Relaxed structures from a DFT study of the etch step (*O)SiF3 + CH3F(g) → *OCH3 + SiF4(g) (CH3F breaking the last Si-O back bond; once the site has reacted with 2 HF) on α-cristobalite SiO2(101) with 4.9 single silanols per nm²

They can include metastable forms, forms that only their symmetry keeps from distorting, and reference structures, such as a clean host or a free molecule. Many lattices were held, and may come from another functional. Learned potentials proposed many of the starting structures, and made any amorphous part.

A slab (3 F, 17 H, 63 O and 32 Si atoms), relaxed in r2SCAN+rVV10 with the first 40 atoms held:
115
Lattice="12.8567 0 0 -2.0524 12.6918 0 0 0 22.5" pbc="T T F"
H 7.08 2.814 6
H 3.353 5.987 6
H -0.375 9.16 6
H 8.755 12.333 6
H 1.73 0.184 6.474
H 10.859 3.357 6.474
H 7.132 6.53 6.474
H 3.405 9.703 6.474
O 5.86 1.102 7.332
O 2.133 4.275 7.332
O 11.262 7.448 7.332
O 7.535 10.621 7.332
Si 6.589 2.542 7.355
Si 2.862 5.715 7.355
Si -0.866 8.888 7.355
Si 8.264 12.061 7.355
Si 2.254 0.295 7.843
O 9.267 0.518 7.774
Si 11.383 3.467 7.843
O 5.539 3.691 7.774
Si 7.656 6.64 7.843
O 1.812 6.864 7.774
Si 3.929 9.813 7.843
O 10.941 10.037 7.774
O 0 2.816 7.898
O 9.129 5.989 7.898
O 5.402 9.162 7.898
O 1.675 12.335 7.898
Si 5.232 0.017 8.345
O 2.383 1.84 8.29
Si 1.505 3.19 8.345
O 11.512 5.013 8.29
Si 10.634 6.363 8.345
O 7.785 8.186 8.29
Si 6.907 9.536 8.345
O 4.058 11.358 8.29
O 7.806 2.577 8.414
O 4.078 5.75 8.414
O 0.351 8.923 8.414
O 9.481 12.096 8.414
Si 9.106 1.72 8.85
O 10.409 2.673 8.869
Si 5.378 4.892 8.853
O 6.679 5.849 8.861
Si 1.649 8.064 8.855
O 2.952 9.021 8.864
Si 10.776 11.237 8.851
O -0.775 12.19 8.864
O 1.546 3.872 9.805
O 10.672 7.052 9.802
O 6.942 10.153 9.832
O 5.259 0.6 9.853
O 5.204 4.296 10.343
O 10.527 10.679 10.344
O 8.926 1.132 10.361
O 1.456 7.497 10.356
H 5.465 12.032 10.95
O 0.139 2.209 11.22
O 9.077 5.529 11.188
Si 9.961 6.882 11.232
Si 4.515 0.432 11.285
Si 0.885 3.646 11.252
O 5.4 8.603 11.346
Si 6.222 9.989 11.27
O 1.599 11.745 11.26
O 5.196 11.244 11.445
O 3.557 1.715 11.523
O 9.002 8.137 11.548
O -0.162 4.835 11.567
Si 9.491 1.528 11.838
Si 5.682 4.55 11.873
Si 1.909 7.72 11.898
Si 11.025 10.895 11.868
O 9.635 3.12 12.019
O 10.924 0.858 12.12
O 7.164 3.955 12.128
O -0.397 10.186 12.056
O 5.774 6.13 12.183
O 3.371 7.102 12.163
O -1.632 12.462 12.214
Si 8.698 4.414 12.3
O 2.001 9.292 12.269
Si 12.49 1.17 12.36
O 2.039 3.693 12.385
O 11.108 6.814 12.372
Si 4.918 7.481 12.425
O 7.369 10.044 12.407
Si 1.125 10.646 12.352
O 5.572 0.435 12.512
H 4.103 12.348 12.519
Si 3.353 2.8 12.713
Si -0.427 5.947 12.72
Si 8.701 9.192 12.744
O 4.636 3.776 12.833
O 0.838 6.947 12.84
O 8.432 0.925 12.899
O 9.953 10.211 12.868
O -0.118 1.837 13.824
O 8.974 5 13.792
O 1.288 11.356 13.809
O 5.102 8.029 13.933
H 0.796 1.8 14.148
O 2.986 2.042 14.108
H 9.898 4.988 14.088
O -0.806 5.205 14.122
O 8.365 8.409 14.128
H 6.001 8.204 14.24
H 3.489 1.244 14.314
H -0.397 4.349 14.302
H 8.758 7.541 14.276
Si 7.931 0.902 14.411
H 1.403 10.787 14.574
F 6.941 2.073 14.727
F 5.166 12.228 14.708
F 9.149 1.038 15.392

A slab (1 C, 4 F, 20 H, 63 O and 32 Si atoms), relaxed in r2SCAN+rVV10 with the first 40 atoms held:
120
Lattice="12.8567 0 0 -2.0524 12.6918 0 0 0 25" pbc="T T F"
H 7.08 2.814 6
H 3.353 5.987 6
H -0.375 9.16 6
H 8.755 12.333 6
H 1.73 0.184 6.474
H 10.859 3.357 6.474
H 7.132 6.53 6.474
H 3.405 9.703 6.474
O 5.86 1.102 7.332
O 2.133 4.275 7.332
O 11.262 7.448 7.332
O 7.535 10.621 7.332
Si 6.589 2.542 7.355
Si 2.862 5.715 7.355
Si -0.866 8.888 7.355
Si 8.264 12.061 7.355
Si 2.254 0.295 7.843
O 9.267 0.518 7.774
Si 11.383 3.467 7.843
O 5.539 3.691 7.774
Si 7.656 6.64 7.843
O 1.812 6.864 7.774
Si 3.929 9.813 7.843
O 10.941 10.037 7.774
O 0 2.816 7.898
O 9.129 5.989 7.898
O 5.402 9.162 7.898
O 1.675 12.335 7.898
Si 5.232 0.017 8.345
O 2.383 1.84 8.29
Si 1.505 3.19 8.345
O 11.512 5.013 8.29
Si 10.634 6.363 8.345
O 7.785 8.186 8.29
Si 6.907 9.536 8.345
O 4.058 11.358 8.29
O 7.806 2.577 8.414
O 4.078 5.75 8.414
O 0.351 8.923 8.414
O 9.481 12.096 8.414
Si 5.381 4.895 8.839
Si 9.104 1.721 8.86
O 10.408 2.669 8.87
O 6.679 5.85 8.856
Si 1.65 8.065 8.858
O 2.953 9.024 8.861
Si 10.778 11.236 8.857
O -0.774 12.191 8.865
O 1.504 3.808 9.837
O 10.675 7.074 9.791
O 7.03 10.11 9.834
O 5.24 0.633 9.852
O 5.205 4.281 10.314
O 8.873 1.137 10.371
O 1.473 7.507 10.364
O 10.548 10.691 10.36
H 5.899 12.247 10.678
O 9.057 5.591 11.178
Si 9.944 6.937 11.214
Si 6.239 10.117 11.233
O 5.425 11.533 11.152
Si 4.594 0.511 11.331
O -0.141 2.324 11.278
Si 0.793 3.65 11.277
O 5.171 8.93 11.384
O 1.565 11.923 11.366
O 8.983 8.2 11.504
O -0.115 4.955 11.575
O 3.871 1.865 11.769
Si 5.6 4.791 11.801
O 5.72 6.401 11.82
Si 9.235 1.576 11.934
Si 1.864 7.846 11.906
Si 10.961 10.995 11.901
H 4.478 12.251 11.919
O 9.429 3.173 12.026
O 7.047 4.225 12.21
O 1.939 9.436 12.152
O -0.44 10.391 12.194
O -1.846 12.579 12.192
O 10.671 0.922 12.285
Si 8.615 4.534 12.327
O 3.32 7.269 12.277
O 5.858 0.206 12.372
Si 12.245 1.259 12.418
O 1.929 3.544 12.418
O 11.079 6.891 12.363
Si 4.874 7.662 12.371
O 7.334 10.08 12.409
Si 1.101 10.786 12.446
Si -0.439 6.054 12.722
Si 8.673 9.225 12.721
Si 3.403 3.014 12.83
O 4.436 4.258 12.781
O 8.077 1.035 12.877
O 0.786 7.098 12.856
O 9.9 10.258 12.879
F 6.03 2.337 13.788
O 8.968 5.148 13.792
Si 6.757 0.914 13.902
O 12.546 1.885 13.891
O 5.291 8.008 13.893
O 1.273 11.319 13.953
F 5.378 11.425 13.999
H 9.894 5.081 14.078
O -0.83 5.309 14.119
H 6.24 8.008 14.089
O 8.313 8.4 14.081
H 0.592 1.802 14.223
H 8.761 7.559 14.24
H 2.091 11.749 14.246
O 3.176 2.404 14.31
H -0.376 4.491 14.35
F 5.532 0.162 14.729
H 3.95 2.038 14.754
H 6.152 9.956 15.147
H 7.096 11.496 15.085
F 7.637 1.083 15.241
C 6.112 11.04 15.164
H 5.566 11.42 16.023

A slab (1 C, 4 F, 20 H, 63 O and 32 Si atoms), relaxed in r2SCAN+rVV10 with the first 40 atoms held:
120
Lattice="12.8567 0 0 -2.0524 12.6918 0 0 0 25" pbc="T T F"
H 7.08 2.814 6
H 3.353 5.987 6
H -0.375 9.16 6
H 8.755 12.333 6
H 1.73 0.184 6.474
H 10.859 3.357 6.474
H 7.132 6.53 6.474
H 3.405 9.703 6.474
O 5.86 1.102 7.332
O 2.133 4.275 7.332
O 11.262 7.448 7.332
O 7.535 10.621 7.332
Si 6.589 2.542 7.355
Si 2.862 5.715 7.355
Si -0.866 8.888 7.355
Si 8.264 12.061 7.355
Si 2.254 0.295 7.843
O 9.267 0.518 7.774
Si 11.383 3.467 7.843
O 5.539 3.691 7.774
Si 7.656 6.64 7.843
O 1.812 6.864 7.774
Si 3.929 9.813 7.843
O 10.941 10.037 7.774
O 0 2.816 7.898
O 9.129 5.989 7.898
O 5.402 9.162 7.898
O 1.675 12.335 7.898
Si 5.232 0.017 8.345
O 2.383 1.84 8.29
Si 1.505 3.19 8.345
O 11.512 5.013 8.29
Si 10.634 6.363 8.345
O 7.785 8.186 8.29
Si 6.907 9.536 8.345
O 4.058 11.358 8.29
O 7.806 2.577 8.414
O 4.078 5.75 8.414
O 0.351 8.923 8.414
O 9.481 12.096 8.414
Si 10.778 11.238 8.848
Si 9.103 1.718 8.852
O 10.409 2.669 8.871
Si 5.378 4.891 8.855
O 6.679 5.849 8.863
Si 1.651 8.064 8.853
O 2.953 9.021 8.864
O -0.774 12.191 8.865
O 1.552 3.913 9.782
O 10.657 7.031 9.813
O 6.952 10.147 9.832
O 5.253 0.601 9.86
O 5.205 4.295 10.346
O 10.544 10.67 10.338
O 8.892 1.124 10.355
O 1.458 7.487 10.35
H 5.48 11.996 10.974
O 0.246 2.191 11.185
Si 0.911 3.665 11.231
O 9.135 5.444 11.223
Si 4.528 0.439 11.306
Si 9.967 6.831 11.253
O 5.427 8.563 11.333
Si 6.222 9.966 11.263
O 1.657 11.726 11.296
O 5.173 11.199 11.431
O 3.514 1.686 11.549
O -0.178 4.811 11.568
O 8.988 8.07 11.584
Si 9.52 1.425 11.829
Si 5.694 4.522 11.878
Si 1.928 7.694 11.888
Si 11.061 10.877 11.857
O 11.011 0.831 11.963
O -0.36 10.171 12.042
O 9.613 3.013 12.098
O 7.17 3.92 12.13
O 3.389 7.065 12.141
O 5.79 6.098 12.211
O -1.572 12.44 12.211
Si 12.55 1.154 12.299
O 2.073 3.759 12.346
Si 8.711 4.336 12.333
O 2.043 9.262 12.264
O 11.125 6.804 12.384
Si 4.931 7.453 12.415
O 7.378 10.022 12.397
Si 1.162 10.613 12.365
O 5.572 0.556 12.54
H 4.305 12.68 12.541
Si 3.337 2.81 12.708
Si -0.413 5.928 12.722
Si 8.713 9.175 12.74
O 4.655 3.737 12.839
O 0.86 6.918 12.83
O 9.972 10.191 12.842
O 8.588 0.63 12.886
O -0.135 1.823 13.776
O 8.97 4.941 13.822
O 5.101 8.027 13.921
O 1.276 11.239 13.865
H 8.078 12.403 13.959
C 9.115 0.088 14.101
H 0.777 1.827 14.111
O 2.87 2.131 14.113
H 9.895 4.942 14.116
O -0.779 5.189 14.13
H 6.003 8.179 14.231
O 8.374 8.45 14.157
H -0.37 4.332 14.301
H 8.816 7.619 14.361
H 6.43 11.941 14.394
H 3.368 1.393 14.48
H 1.898 10.801 14.452
H 9.119 0.852 14.884
F 4.104 11.73 15.001
F 6.635 1.591 15.079
Si 5.974 0.378 15.79
F 4.435 0.635 15.953
F 6.607 0.204 17.206

A slab (1 C, 4 F, 20 H, 63 O and 32 Si atoms), relaxed in r2SCAN+rVV10 with the first 40 atoms held:
120
Lattice="12.8567 0 0 -2.0524 12.6918 0 0 0 25" pbc="T T F"
H 7.08 2.814 6
H 3.353 5.987 6
H -0.375 9.16 6
H 8.755 12.333 6
H 1.73 0.184 6.474
H 10.859 3.357 6.474
H 7.132 6.53 6.474
H 3.405 9.703 6.474
O 5.86 1.102 7.332
O 2.133 4.275 7.332
O 11.262 7.448 7.332
O 7.535 10.621 7.332
Si 6.589 2.542 7.355
Si 2.862 5.715 7.355
Si -0.866 8.888 7.355
Si 8.264 12.061 7.355
Si 2.254 0.295 7.843
O 9.267 0.518 7.774
Si 11.383 3.467 7.843
O 5.539 3.691 7.774
Si 7.656 6.64 7.843
O 1.812 6.864 7.774
Si 3.929 9.813 7.843
O 10.941 10.037 7.774
O 0 2.816 7.898
O 9.129 5.989 7.898
O 5.402 9.162 7.898
O 1.675 12.335 7.898
Si 5.232 0.017 8.345
O 2.383 1.84 8.29
Si 1.505 3.19 8.345
O 11.512 5.013 8.29
Si 10.634 6.363 8.345
O 7.785 8.186 8.29
Si 6.907 9.536 8.345
O 4.058 11.358 8.29
O 7.806 2.577 8.414
O 4.078 5.75 8.414
O 0.351 8.923 8.414
O 9.481 12.096 8.414
Si 9.104 1.72 8.845
O 10.409 2.669 8.87
Si 5.379 4.892 8.852
O 6.679 5.85 8.861
Si 1.651 8.064 8.854
O 2.953 9.021 8.862
Si 10.777 11.236 8.85
O -0.779 12.194 8.863
O 1.528 3.852 9.814
O 10.675 7.063 9.798
O 6.963 10.151 9.831
O 5.254 0.615 9.854
O 8.894 1.123 10.348
O 5.213 4.296 10.342
O 1.462 7.482 10.347
O 10.545 10.663 10.341
H 5.523 12.038 10.894
O 9.132 5.505 11.185
Si 9.976 6.882 11.232
O 1.551 11.752 11.18
Si 4.493 0.421 11.279
O 0.123 2.254 11.325
Si 0.904 3.672 11.285
O 5.396 8.62 11.338
Si 6.235 9.992 11.265
O 5.234 11.272 11.412
O 3.575 1.715 11.587
O -0.121 4.884 11.594
O 8.987 8.113 11.557
Si 9.478 1.497 11.82
Si 5.71 4.563 11.864
Si 1.93 7.754 11.879
Si 11.03 10.884 11.869
O 10.905 0.792 12.048
O 9.649 3.085 12.024
O 7.193 3.967 12.109
O -0.397 10.182 12.101
O 5.796 6.146 12.16
O 3.383 7.115 12.153
O 2.035 9.337 12.175
O -1.646 12.454 12.211
Si 8.732 4.396 12.295
Si 1.13 10.669 12.32
Si 12.452 1.148 12.372
O 2.081 3.719 12.387
O 11.123 6.846 12.371
Si 4.929 7.489 12.415
O 7.369 10.032 12.415
H 4.144 12.274 12.394
O 5.532 0.289 12.523
Si -0.397 6.007 12.731
Si 8.701 9.179 12.747
Si 3.393 2.831 12.761
O 4.685 3.793 12.841
O 0.857 7.016 12.845
O 8.419 0.897 12.882
O 9.949 10.203 12.862
O 9.008 4.981 13.787
O 1.251 11.325 13.799
O -0.159 1.769 13.857
O 5.117 8.029 13.925
H 1.995 11.923 13.953
H 9.931 4.974 14.086
O -0.781 5.29 14.146
O 8.389 8.412 14.147
O 3.169 2.143 14.21
H 6.013 8.198 14.242
H 8.763 7.534 14.283
Si 7.947 0.909 14.406
H 2.257 1.89 14.394
H -0.25 4.54 14.433
H 12.465 1.177 14.595
F 6.971 2.093 14.707
F 5.195 12.244 14.757
H -0.845 11.795 14.964
F 9.198 1.071 15.345
H 10.814 10.548 15.444
F 10.208 12.473 15.647
C -1.608 11.516 15.692
H -1.2 11.52 16.703

A slab (1 C, 4 F, 20 H, 63 O and 32 Si atoms), relaxed in r2SCAN+rVV10 with the first 40 atoms held:
120
Lattice="12.8567 0 0 -2.0524 12.6918 0 0 0 25" pbc="T T F"
H 7.08 2.814 6
H 3.353 5.987 6
H -0.375 9.16 6
H 8.755 12.333 6
H 1.73 0.184 6.474
H 10.859 3.357 6.474
H 7.132 6.53 6.474
H 3.405 9.703 6.474
O 5.86 1.102 7.332
O 2.133 4.275 7.332
O 11.262 7.448 7.332
O 7.535 10.621 7.332
Si 6.589 2.542 7.355
Si 2.862 5.715 7.355
Si -0.866 8.888 7.355
Si 8.264 12.061 7.355
Si 2.254 0.295 7.843
O 9.267 0.518 7.774
Si 11.383 3.467 7.843
O 5.539 3.691 7.774
Si 7.656 6.64 7.843
O 1.812 6.864 7.774
Si 3.929 9.813 7.843
O 10.941 10.037 7.774
O 0 2.816 7.898
O 9.129 5.989 7.898
O 5.402 9.162 7.898
O 1.675 12.335 7.898
Si 5.232 0.017 8.345
O 2.383 1.84 8.29
Si 1.505 3.19 8.345
O 11.512 5.013 8.29
Si 10.634 6.363 8.345
O 7.785 8.186 8.29
Si 6.907 9.536 8.345
O 4.058 11.358 8.29
O 7.806 2.577 8.414
O 4.078 5.75 8.414
O 0.351 8.923 8.414
O 9.481 12.096 8.414
Si 5.38 4.894 8.847
Si 9.106 1.719 8.852
O 10.408 2.67 8.869
O 6.679 5.851 8.86
Si 1.65 8.063 8.853
O 2.952 9.022 8.862
Si 10.777 11.236 8.852
O -0.778 12.193 8.862
O 1.538 3.858 9.813
O 10.666 7.064 9.798
O 6.959 10.158 9.826
O 5.247 0.61 9.858
O 5.213 4.296 10.335
O 1.459 7.466 10.34
O 10.54 10.667 10.342
O 8.915 1.13 10.367
H 5.569 12.084 10.881
O 0.076 2.241 11.242
O 9.069 5.563 11.193
Si 9.958 6.913 11.233
O 1.53 11.754 11.186
Si 4.489 0.408 11.282
Si 0.866 3.654 11.259
O 5.338 8.668 11.323
Si 6.218 10.016 11.253
O 5.249 11.322 11.389
O 3.593 1.718 11.602
O -0.146 4.873 11.574
O 9.002 8.164 11.563
Si 9.458 1.55 11.851
Si 5.693 4.603 11.852
Si 1.914 7.743 11.874
Si 11.014 10.907 11.872
O 9.626 3.145 11.987
O 7.163 3.995 12.141
O 5.791 6.19 12.116
O -0.417 10.199 12.111
O 10.879 0.869 12.159
O 3.369 7.115 12.164
O 2.013 9.327 12.153
O -1.659 12.483 12.177
Si 8.703 4.44 12.297
Si 1.114 10.661 12.324
Si 12.45 1.176 12.366
O 2.018 3.663 12.395
O 11.107 6.838 12.369
Si 4.912 7.521 12.4
O 7.339 10.031 12.405
H 4.16 12.263 12.355
O 5.53 0.257 12.523
Si 3.377 2.854 12.742
Si -0.418 5.991 12.719
O 4.633 3.865 12.822
O 0.84 6.997 12.833
Si 8.687 9.22 12.759
O 8.362 1.007 12.908
O 9.931 10.246 12.871
O -0.137 1.798 13.848
O 8.991 4.999 13.797
O 1.267 11.293 13.808
O 5.121 8.048 13.911
H 2.107 11.73 13.989
H 9.918 4.99 14.086
O -0.798 5.261 14.128
H 0.773 1.737 14.175
O 3.079 2.194 14.199
H 6.019 8.253 14.205
O 8.373 8.44 14.152
H 8.773 7.575 14.292
Si 7.792 0.999 14.396
H -0.309 4.467 14.372
F 6.627 2.04 14.586
F 7.982 11.653 14.634
H 3.838 1.896 14.71
F 5.168 12.282 14.774
H 11.493 0.107 15.449
F 8.9 1.411 15.432
H 9.643 11.019 15.599
C 8.936 11.85 15.638
H 8.42 11.874 16.599

A slab (1 C, 4 F, 20 H, 63 O and 32 Si atoms), relaxed in r2SCAN+rVV10 with the first 40 atoms held:
120
Lattice="12.8567 0 0 -2.0524 12.6918 0 0 0 25" pbc="T T F"
H 7.08 2.814 6
H 3.353 5.987 6
H -0.375 9.16 6
H 8.755 12.333 6
H 1.73 0.184 6.474
H 10.859 3.357 6.474
H 7.132 6.53 6.474
H 3.405 9.703 6.474
O 5.86 1.102 7.332
O 2.133 4.275 7.332
O 11.262 7.448 7.332
O 7.535 10.621 7.332
Si 6.589 2.542 7.355
Si 2.862 5.715 7.355
Si -0.866 8.888 7.355
Si 8.264 12.061 7.355
Si 2.254 0.295 7.843
O 9.267 0.518 7.774
Si 11.383 3.467 7.843
O 5.539 3.691 7.774
Si 7.656 6.64 7.843
O 1.812 6.864 7.774
Si 3.929 9.813 7.843
O 10.941 10.037 7.774
O 0 2.816 7.898
O 9.129 5.989 7.898
O 5.402 9.162 7.898
O 1.675 12.335 7.898
Si 5.232 0.017 8.345
O 2.383 1.84 8.29
Si 1.505 3.19 8.345
O 11.512 5.013 8.29
Si 10.634 6.363 8.345
O 7.785 8.186 8.29
Si 6.907 9.536 8.345
O 4.058 11.358 8.29
O 7.806 2.577 8.414
O 4.078 5.75 8.414
O 0.351 8.923 8.414
O 9.481 12.096 8.414
Si 9.106 1.72 8.849
Si 5.38 4.894 8.847
O 10.408 2.671 8.868
O 6.679 5.851 8.86
Si 1.65 8.064 8.853
O 2.953 9.021 8.862
Si 10.777 11.236 8.852
O -0.778 12.193 8.862
O 1.527 3.848 9.818
O 10.675 7.064 9.796
O 6.964 10.153 9.83
O 5.247 0.609 9.858
O 5.213 4.298 10.334
O 1.459 7.47 10.341
O 10.534 10.667 10.342
O 8.92 1.128 10.361
H 5.581 12.093 10.885
O 9.059 5.579 11.19
Si 9.96 6.919 11.227
O 1.524 11.76 11.187
Si 4.489 0.41 11.284
O 0.046 2.253 11.263
Si 0.856 3.655 11.268
O 5.351 8.676 11.343
Si 6.228 10.023 11.26
O 5.263 11.331 11.395
O 9.007 8.18 11.535
O 3.598 1.722 11.603
O -0.143 4.885 11.582
Si 9.448 1.568 11.843
Si 5.691 4.607 11.852
Si 1.914 7.751 11.874
Si 11.01 10.912 11.871
O 9.631 3.162 11.961
O 7.163 3.998 12.136
O 5.792 6.194 12.115
O -0.422 10.204 12.106
O 10.854 0.868 12.188
O 3.37 7.126 12.162
O 2.012 9.336 12.151
O -1.677 12.489 12.172
Si 8.702 4.449 12.29
Si 1.108 10.667 12.325
Si 12.431 1.178 12.384
O 2.012 3.655 12.399
O 11.102 6.848 12.369
Si 4.913 7.522 12.41
O 7.352 10.053 12.418
H 4.161 12.26 12.352
O 5.531 0.251 12.523
Si 3.377 2.855 12.746
Si -0.419 6.005 12.724
Si 8.694 9.212 12.745
O 4.627 3.875 12.82
O 0.839 7.01 12.835
O 8.323 1.051 12.883
O 9.927 10.251 12.875
O 8.992 4.995 13.791
O 1.247 11.296 13.81
O -0.157 1.78 13.87
O 5.116 8.038 13.925
H 2.085 11.723 14.016
H 9.914 4.971 14.093
O -0.806 5.286 14.135
O 8.362 8.423 14.125
H 0.744 1.7 14.215
O 3.093 2.195 14.205
H 6.013 8.202 14.242
H 8.81 7.591 14.315
Si 7.736 1.117 14.367
H -0.284 4.531 14.427
F 6.522 2.102 14.515
H 7.986 11.624 14.536
H 3.857 1.94 14.73
F 5.208 12.381 14.801
F 8.85 1.63 15.345
C 8.529 11.713 15.483
H 9.114 12.635 15.491
H 9.177 10.844 15.618
F 7.608 11.751 16.521

A slab (1 C, 4 F, 20 H, 63 O and 32 Si atoms), relaxed in r2SCAN+rVV10 with the first 40 atoms held:
120
Lattice="12.8567 0 0 -2.0524 12.6918 0 0 0 25" pbc="T T F"
H 7.08 2.814 6
H 3.353 5.987 6
H -0.375 9.16 6
H 8.755 12.333 6
H 1.73 0.184 6.474
H 10.859 3.357 6.474
H 7.132 6.53 6.474
H 3.405 9.703 6.474
O 5.86 1.102 7.332
O 2.133 4.275 7.332
O 11.262 7.448 7.332
O 7.535 10.621 7.332
Si 6.589 2.542 7.355
Si 2.862 5.715 7.355
Si -0.866 8.888 7.355
Si 8.264 12.061 7.355
Si 2.254 0.295 7.843
O 9.267 0.518 7.774
Si 11.383 3.467 7.843
O 5.539 3.691 7.774
Si 7.656 6.64 7.843
O 1.812 6.864 7.774
Si 3.929 9.813 7.843
O 10.941 10.037 7.774
O 0 2.816 7.898
O 9.129 5.989 7.898
O 5.402 9.162 7.898
O 1.675 12.335 7.898
Si 5.232 0.017 8.345
O 2.383 1.84 8.29
Si 1.505 3.19 8.345
O 11.512 5.013 8.29
Si 10.634 6.363 8.345
O 7.785 8.186 8.29
Si 6.907 9.536 8.345
O 4.058 11.358 8.29
O 7.806 2.577 8.414
O 4.078 5.75 8.414
O 0.351 8.923 8.414
O 9.481 12.096 8.414
Si 9.107 1.72 8.848
O 10.408 2.673 8.868
Si 5.378 4.892 8.852
O 6.678 5.85 8.861
Si 1.65 8.063 8.854
O 2.952 9.021 8.862
Si 10.778 11.237 8.852
O -0.777 12.192 8.861
O 1.539 3.879 9.8
O 10.665 7.057 9.801
O 6.953 10.151 9.831
O 5.243 0.615 9.855
O 5.207 4.294 10.34
O 1.459 7.471 10.343
O 10.544 10.673 10.345
O 8.928 1.121 10.357
H 5.536 12.066 10.898
O 0.104 2.243 11.221
Si 0.871 3.669 11.246
O 9.055 5.567 11.204
Si 9.952 6.911 11.234
O 1.545 11.744 11.186
Si 4.482 0.415 11.278
O 5.366 8.643 11.346
Si 6.218 10.008 11.262
O 5.225 11.297 11.4
O 9.006 8.177 11.545
O 3.563 1.708 11.597
O -0.162 4.873 11.56
Si 9.482 1.547 11.831
Si 5.681 4.574 11.867
Si 1.907 7.739 11.88
Si 11.02 10.916 11.875
O 9.626 3.142 11.969
O 10.907 0.878 12.147
O 7.159 3.977 12.14
O 5.772 6.159 12.149
O -0.416 10.198 12.116
O 3.364 7.117 12.172
O 2.005 9.321 12.174
O -1.642 12.49 12.18
Si 8.696 4.43 12.298
Si 1.116 10.662 12.328
Si 12.478 1.192 12.36
O 2.029 3.706 12.37
O 11.098 6.839 12.374
Si 4.91 7.502 12.419
O 7.348 10.058 12.413
H 4.136 12.28 12.388
O 5.522 0.293 12.522
Si 3.346 2.839 12.746
Si -0.428 5.982 12.714
Si 8.693 9.224 12.745
O 4.633 3.814 12.835
O 0.831 6.987 12.832
O 8.398 0.969 12.882
O 9.927 10.26 12.87
O -0.108 1.842 13.826
O 8.993 4.971 13.801
O 1.273 11.304 13.806
O 5.116 8.035 13.931
H 2.048 11.861 13.961
H 0.812 1.82 14.136
H 9.924 4.983 14.076
O -0.807 5.238 14.116
O 8.354 8.443 14.13
O 2.955 2.179 14.177
H 6.021 8.198 14.228
H -0.361 4.408 14.323
H 8.821 7.625 14.331
Si 7.883 0.921 14.389
H 3.593 1.628 14.653
F 6.833 2.043 14.683
F 5.205 12.205 14.691
F 9.077 1.126 15.388
F 4.644 0.399 15.531
H 1.31 11.804 16.442
C 2.288 12.249 16.624
H 3.063 11.484 16.665
H 4.344 0.172 17.523

A slab (1 C, 20 H, 63 O and 31 Si atoms), relaxed in r2SCAN+rVV10 with the first 40 atoms held:
115
Lattice="12.8567 0 0 -2.0524 12.6918 0 0 0 25" pbc="T T F"
H 7.08 2.814 6
H 3.353 5.987 6
H -0.375 9.16 6
H 8.755 12.333 6
H 1.73 0.184 6.474
H 10.859 3.357 6.474
H 7.132 6.53 6.474
H 3.405 9.703 6.474
O 5.86 1.102 7.332
O 2.133 4.275 7.332
O 11.262 7.448 7.332
O 7.535 10.621 7.332
Si 6.589 2.542 7.355
Si 2.862 5.715 7.355
Si -0.866 8.888 7.355
Si 8.264 12.061 7.355
Si 2.254 0.295 7.843
O 9.267 0.518 7.774
Si 11.383 3.467 7.843
O 5.539 3.691 7.774
Si 7.656 6.64 7.843
O 1.812 6.864 7.774
Si 3.929 9.813 7.843
O 10.941 10.037 7.774
O 0 2.816 7.898
O 9.129 5.989 7.898
O 5.402 9.162 7.898
O 1.675 12.335 7.898
Si 5.232 0.017 8.345
O 2.383 1.84 8.29
Si 1.505 3.19 8.345
O 11.512 5.013 8.29
Si 10.634 6.363 8.345
O 7.785 8.186 8.29
Si 6.907 9.536 8.345
O 4.058 11.358 8.29
O 7.806 2.577 8.414
O 4.078 5.75 8.414
O 0.351 8.923 8.414
O 9.481 12.096 8.414
Si 9.109 1.724 8.84
Si 10.777 11.237 8.848
O 10.408 2.68 8.866
Si 5.379 4.892 8.851
O 6.681 5.846 8.864
Si 1.651 8.067 8.854
O 2.955 9.02 8.866
O -0.773 12.189 8.867
O 5.266 0.634 9.843
O 1.518 3.841 9.82
O 10.66 7.011 9.821
O 6.92 10.15 9.834
O 8.946 1.15 10.344
O 5.198 4.291 10.339
O 10.54 10.659 10.336
O 1.447 7.504 10.356
O 0.054 2.184 11.239
O 9.117 5.414 11.22
Si 9.955 6.802 11.25
Si 4.543 0.485 11.279
Si 0.833 3.607 11.255
O 5.506 8.465 11.283
Si 6.225 9.919 11.28
O 1.732 11.745 11.34
O 3.429 1.667 11.45
O -0.199 4.812 11.566
O 8.967 8.032 11.57
O 5.116 11.041 11.607
Si 9.447 1.44 11.846
Si 5.645 4.493 11.883
Si 1.915 7.704 11.896
Si 11.052 10.865 11.855
O -0.341 10.217 12.028
H 5.471 11.877 11.95
O 7.127 3.888 12.15
O 3.382 7.081 12.127
O 10.874 0.789 12.208
O 9.566 3.01 12.191
O -1.662 12.434 12.222
O 5.751 6.05 12.269
O 2.013 9.263 12.311
H 6.492 0.868 12.441
Si 12.446 1.131 12.386
O 1.975 3.645 12.403
Si 8.66 4.344 12.351
O 11.101 6.781 12.395
Si 4.932 7.439 12.404
O 7.413 10.007 12.388
Si 1.182 10.644 12.381
O 5.541 0.697 12.531
O 8.287 0.694 12.737
Si 3.287 2.727 12.673
Si -0.425 5.922 12.726
Si 8.725 9.134 12.736
O 4.58 3.693 12.8
O 0.848 6.912 12.829
O 10.006 10.122 12.843
O 8.902 4.993 13.828
O -0.131 1.785 13.851
O 5.096 8.053 13.893
O 1.299 11.343 13.853
H 0.799 1.766 14.132
O 2.937 1.946 14.065
H 9.824 4.988 14.129
O -0.781 5.186 14.139
O 8.393 8.394 14.148
C 8.448 0.468 14.151
H 3.407 1.117 14.224
H 5.997 8.217 14.199
H -0.353 4.34 14.318
H 8.725 7.497 14.274
H 7.186 12.425 14.319
H 7.499 0.086 14.526
H 1.243 10.768 14.62
H 8.691 1.405 14.66
